Relaxed structures: Ca2RhPt3

In Ca2RhPt3, every Rh atom was replaced by Co or Ag. Each began in the structure of Ca2RhPt3, and the atoms and the lattice relaxed within its symmetry.

Ca2RhPt3 (R-3m), relaxed in PBEsol (our DFT code):
{"group": "R-3m", "cell": {"a": 5.354, "c": 13.048}, "sites": [["Ca", "6c", 0, 0, 0.3742], ["Pt", "9d", 0, 0.5, 0.5], ["Rh", "3a", 0, 0, 0]]}

Ca2RhPt3 (R-3m), relaxed in LDA (Quantum ESPRESSO):
{"group": "R-3m", "cell": {"a": 5.304, "c": 12.929}, "sites": [["Ca", "6c", 0, 0, 0.3742], ["Pt", "9d", 0, 0.5, 0.5], ["Rh", "3a", 0, 0, 0]]}

Ca2RhPt3 (R-3m), relaxed in HSE06 (our DFT code):
{"group": "R-3m", "cell": {"a": 5.386, "c": 13.138}, "sites": [["Ca", "6c", 0, 0, 0.3743], ["Pt", "9d", 0, 0.5, 0.5], ["Rh", "3a", 0, 0, 0]]}

Ca2CoPt3 (R-3m), spin-polarized, not the ground state, relaxed in PBEsol (our DFT code):
{"group": "R-3m", "cell": {"a": 5.407, "c": 12.371}, "sites": [["Ca", "6c", 0, 0, 0.374], ["Co", "3a", 0, 0, 0], ["Pt", "9d", 0, 0.5, 0.5]]}

Ca2CoPt3 (R-3m), spin-polarized, not the ground state, relaxed in HSE06 (our DFT code):
{"group": "R-3m", "cell": {"a": 5.507, "c": 12.552}, "sites": [["Ca", "6c", 0, 0, 0.3738], ["Co", "3a", 0, 0, 0], ["Pt", "9d", 0, 0.5, 0.5]]}

Ca2AgPt3 (R-3m), relaxed in PBEsol (our DFT code):
{"group": "R-3m", "cell": {"a": 5.44, "c": 13.232}, "sites": [["Ag", "3a", 0, 0, 0], ["Ca", "6c", 0, 0, 0.3774], ["Pt", "9d", 0, 0.5, 0.5]]}

Ca2AgPt3 (R-3m), relaxed in LDA (Quantum ESPRESSO):
{"group": "R-3m", "cell": {"a": 5.387, "c": 13.082}, "sites": [["Ag", "3a", 0, 0, 0], ["Ca", "6c", 0, 0, 0.3772], ["Pt", "9d", 0, 0.5, 0.5]]}

Ca2AgPt3 (R-3m), relaxed in HSE06 (our DFT code):
{"group": "R-3m", "cell": {"a": 5.496, "c": 13.364}, "sites": [["Ag", "3a", 0, 0, 0], ["Ca", "6c", 0, 0, 0.3779], ["Pt", "9d", 0, 0.5, 0.5]]}
